Relaxed structures: P4/nmm BaZrN2(001) on P3121 Se(10-10)

5 cells of BaZrN2(001) on 4 of Se(10-10), with [100] along [1-210]; the film is strained by +3.6% and −3.3% in the plane and +0.2% along its normal. The learned potential PET-MAD placed the film on the substrate, for up to three pairs of terminations. DFT then relaxed up to 6 Å on each side of the interface, with the rest of the substrate held and the rest of the film rigid, and the same atoms of each slab alone.

The interface (30 Ba, 60 N, 72 Se and 30 Zr atoms), relaxed in r2SCAN+rVV10:
192
Lattice="4.312 0 0 0 20.1249 0 0 0 60.48" pbc="T T F"
Se 2.602 4.926 7.253
Se 2.602 9.957 7.253
Se 2.602 14.988 7.253
Se 2.602 20.019 7.253
Se 1.185 1.598 8.032
Se 1.185 6.629 8.032
Se 1.185 11.66 8.032
Se 1.185 16.691 8.032
Se 2.619 3.26 8.948
Se 2.619 8.291 8.948
Se 2.619 13.322 8.948
Se 2.619 18.353 8.948
Se 0.456 5.018 11.133
Se 0.456 10.05 11.133
Se 0.456 15.081 11.133
Se 0.456 20.112 11.133
Se 3.33 1.677 11.977
Se 3.33 6.708 11.977
Se 3.33 11.739 11.977
Se 3.33 16.771 11.977
Se 0.491 3.354 12.828
Se 0.491 8.385 12.828
Se 0.491 13.417 12.828
Se 0.491 18.448 12.828
Se 2.647 0 14.861
Se 2.647 5.031 14.861
Se 2.647 10.062 14.861
Se 2.647 15.094 14.861
Se 1.174 1.677 15.711
Se 1.174 6.708 15.711
Se 1.174 11.739 15.711
Se 1.174 16.771 15.711
Se 2.647 3.354 16.562
Se 2.647 8.385 16.562
Se 2.647 13.417 16.562
Se 2.647 18.448 16.562
Se 0.491 0 18.595
Se 0.491 5.031 18.595
Se 0.491 10.062 18.595
Se 0.491 15.094 18.595
Se 3.33 1.677 19.446
Se 3.33 6.708 19.446
Se 3.33 11.739 19.446
Se 3.33 16.771 19.446
Se 0.491 3.354 20.297
Se 0.491 8.385 20.297
Se 0.491 13.417 20.297
Se 0.491 18.448 20.297
Se 2.647 0 22.329
Se 2.647 5.031 22.329
Se 2.647 10.062 22.329
Se 2.647 15.094 22.329
Se 1.133 1.654 23.052
Se 1.148 6.703 23.134
Se 1.208 11.771 23.201
Se 1.234 16.78 23.256
Se 2.588 3.303 23.985
Se 2.599 8.393 24.03
Se 2.669 13.443 24.059
Se 2.738 18.463 24.055
Se 0.472 4.938 25.887
Se 0.215 10.131 25.983
Se 0.819 20.071 26.074
Se 0.77 15.318 26.508
Se 3.209 6.516 26.737
Se 3.498 1.468 26.77
Se 3.112 11.705 26.875
Se 3.609 16.974 27.117
Se 0.266 8.322 27.558
Se 0.526 3.348 27.676
Se 0.24 13.733 28.673
Se 0.546 18.446 28.695
Ba 2.635 0.525 29.889
Ba 2.505 16.042 30.019
Ba 2.735 4.3 30.088
Ba 2.418 11.717 30.096
Ba 2.538 8.014 30.165
N 0.452 14.134 30.487
N 0.318 17.882 30.464
N 0.395 2.03 30.556
N 0.415 6.106 30.604
N 0.373 10.08 30.636
Zr 0.412 2.031 32.522
Zr 0.397 14.114 32.519
Zr 0.38 18.116 32.484
Zr 0.414 6.067 32.562
Zr 0.381 10.085 32.584
N 2.563 1.993 33.145
N 2.554 14.144 33.086
N 2.547 18.101 33.077
N 2.564 6.056 33.163
N 2.545 10.123 33.181
N 0.402 4.022 33.409
N 0.399 8.084 33.446
N 0.396 12.177 33.415
N 0.394 16.123 33.401
N 0.397 20.069 33.377
Zr 2.553 0 33.972
Zr 2.562 4.036 33.988
Zr 2.554 8.075 34.002
Zr 2.551 12.123 33.989
Zr 2.55 16.13 33.979
N 2.554 0.029 35.975
N 2.554 4.054 35.975
N 2.554 8.079 35.975
N 2.554 12.104 35.975
N 2.554 16.129 35.975
Ba 0.398 2.042 36.163
Ba 0.398 6.067 36.163
Ba 0.398 10.092 36.163
Ba 0.398 14.117 36.163
Ba 0.398 18.142 36.163
Ba 2.554 0.03 38.71
Ba 2.554 4.055 38.71
Ba 2.554 8.08 38.71
Ba 2.554 12.105 38.71
Ba 2.554 16.13 38.71
N 0.397 2.042 38.898
N 0.397 6.067 38.898
N 0.397 10.092 38.898
N 0.397 14.117 38.898
N 0.397 18.142 38.898
Zr 0.398 2.042 40.889
Zr 0.398 6.067 40.889
Zr 0.398 10.092 40.889
Zr 0.398 14.117 40.889
Zr 0.398 18.142 40.889
N 2.554 2.042 41.493
N 2.554 6.067 41.493
N 2.554 10.092 41.493
N 2.554 14.117 41.493
N 2.554 18.142 41.493
N 0.398 0.029 41.756
N 0.398 4.054 41.756
N 0.398 8.079 41.756
N 0.398 12.104 41.756
N 0.398 16.129 41.756
Zr 2.554 0.03 42.359
Zr 2.554 4.055 42.359
Zr 2.554 8.08 42.359
Zr 2.554 12.105 42.359
Zr 2.554 16.13 42.359
N 2.554 0.029 44.351
N 2.554 4.054 44.351
N 2.554 8.079 44.351
N 2.554 12.104 44.351
N 2.554 16.129 44.351
Ba 0.398 2.042 44.538
Ba 0.398 6.067 44.538
Ba 0.398 10.092 44.538
Ba 0.398 14.117 44.538
Ba 0.398 18.142 44.538
Ba 2.554 0.03 47.086
Ba 2.554 4.055 47.086
Ba 2.554 8.08 47.086
Ba 2.554 12.105 47.086
Ba 2.554 16.13 47.086
N 0.397 2.042 47.273
N 0.397 6.067 47.273
N 0.397 10.092 47.273
N 0.397 14.117 47.273
N 0.397 18.142 47.273
Zr 0.397 2.041 49.26
Zr 0.397 6.066 49.26
Zr 0.397 10.091 49.26
Zr 0.397 14.116 49.26
Zr 0.397 18.141 49.26
N 2.553 2.038 49.827
N 2.553 6.063 49.827
N 2.553 10.088 49.827
N 2.553 14.113 49.827
N 2.553 18.138 49.827
N 0.4 0.025 50.142
N 0.4 4.051 50.142
N 0.4 8.075 50.142
N 0.4 12.101 50.142
N 0.4 16.125 50.142
Zr 2.554 0.027 50.715
Zr 2.554 4.052 50.715
Zr 2.554 8.077 50.715
Zr 2.554 12.102 50.715
Zr 2.554 16.127 50.715
N 2.548 0.023 52.689
N 2.548 4.048 52.689
N 2.548 8.072 52.689
N 2.548 12.098 52.689
N 2.548 16.122 52.689
Ba 0.406 2.04 53.024
Ba 0.406 6.065 53.024
Ba 0.406 10.09 53.024
Ba 0.406 14.115 53.024
Ba 0.406 18.14 53.024

The strained slab of P4/nmm BaZrN2(001) alone (30 Ba, 60 N and 30 Zr atoms), relaxed in r2SCAN+rVV10:
120
Lattice="4.312 0 0 0 20.1249 0 0 0 35.84" pbc="T T F"
Ba 2.593 0.106 6.604
Ba 2.596 4.13 6.603
Ba 2.591 8.155 6.605
Ba 2.595 12.181 6.603
Ba 2.591 16.206 6.605
N 0.355 2.123 6.858
N 0.355 6.148 6.858
N 0.355 10.174 6.858
N 0.356 14.198 6.858
N 0.355 18.223 6.858
Zr 0.388 2.122 8.829
Zr 0.388 6.146 8.829
Zr 0.388 10.172 8.829
Zr 0.388 14.196 8.829
Zr 0.388 18.221 8.829
N 2.541 2.122 9.416
N 2.541 6.147 9.417
N 2.541 10.171 9.417
N 2.541 14.197 9.417
N 2.541 18.222 9.417
N 0.382 0.109 9.706
N 0.382 4.134 9.706
N 0.383 8.159 9.706
N 0.382 12.184 9.706
N 0.382 16.209 9.706
Zr 2.541 0.109 10.292
Zr 2.541 4.134 10.292
Zr 2.541 8.159 10.292
Zr 2.541 12.184 10.292
Zr 2.541 16.209 10.292
N 2.539 0.109 12.278
N 2.539 4.134 12.278
N 2.539 8.159 12.278
N 2.539 12.184 12.278
N 2.539 16.209 12.278
Ba 0.384 2.122 12.466
Ba 0.384 6.147 12.466
Ba 0.384 10.172 12.466
Ba 0.384 14.197 12.466
Ba 0.384 18.222 12.466
Ba 2.54 0.11 15.013
Ba 2.54 4.135 15.013
Ba 2.54 8.16 15.013
Ba 2.54 12.185 15.013
Ba 2.54 16.21 15.013
N 0.383 2.122 15.201
N 0.383 6.147 15.201
N 0.383 10.172 15.201
N 0.383 14.197 15.201
N 0.383 18.222 15.201
Zr 0.383 2.122 17.192
Zr 0.383 6.147 17.192
Zr 0.383 10.172 17.192
Zr 0.383 14.197 17.192
Zr 0.383 18.222 17.192
N 2.539 2.122 17.796
N 2.539 6.147 17.796
N 2.539 10.172 17.796
N 2.539 14.197 17.796
N 2.539 18.222 17.796
N 0.384 0.109 18.059
N 0.384 4.134 18.059
N 0.384 8.159 18.059
N 0.384 12.184 18.059
N 0.384 16.209 18.059
Zr 2.54 0.11 18.662
Zr 2.54 4.135 18.662
Zr 2.54 8.159 18.662
Zr 2.54 12.185 18.662
Zr 2.54 16.209 18.662
N 2.539 0.109 20.654
N 2.539 4.134 20.654
N 2.539 8.159 20.654
N 2.539 12.184 20.654
N 2.539 16.209 20.654
Ba 0.384 2.122 20.841
Ba 0.384 6.147 20.841
Ba 0.384 10.172 20.841
Ba 0.384 14.197 20.841
Ba 0.384 18.222 20.841
Ba 2.54 0.11 23.389
Ba 2.54 4.135 23.389
Ba 2.54 8.16 23.389
Ba 2.54 12.185 23.389
Ba 2.54 16.21 23.389
N 0.383 2.122 23.576
N 0.383 6.147 23.576
N 0.383 10.172 23.576
N 0.383 14.197 23.576
N 0.383 18.222 23.576
Zr 0.383 2.121 25.563
Zr 0.383 6.146 25.563
Zr 0.383 10.171 25.563
Zr 0.383 14.196 25.563
Zr 0.383 18.221 25.563
N 2.538 2.118 26.13
N 2.538 6.143 26.13
N 2.538 10.168 26.13
N 2.538 14.193 26.13
N 2.538 18.218 26.13
N 0.386 0.105 26.445
N 0.386 4.13 26.445
N 0.386 8.155 26.445
N 0.386 12.18 26.445
N 0.386 16.205 26.445
Zr 2.54 0.107 27.018
Zr 2.54 4.132 27.018
Zr 2.54 8.157 27.018
Zr 2.54 12.182 27.018
Zr 2.54 16.206 27.018
N 2.534 0.102 28.992
N 2.534 4.127 28.992
N 2.534 8.152 28.992
N 2.534 12.177 28.992
N 2.534 16.202 28.992
Ba 0.391 2.12 29.328
Ba 0.391 6.145 29.328
Ba 0.391 10.17 29.328
Ba 0.391 14.195 29.328
Ba 0.391 18.22 29.328
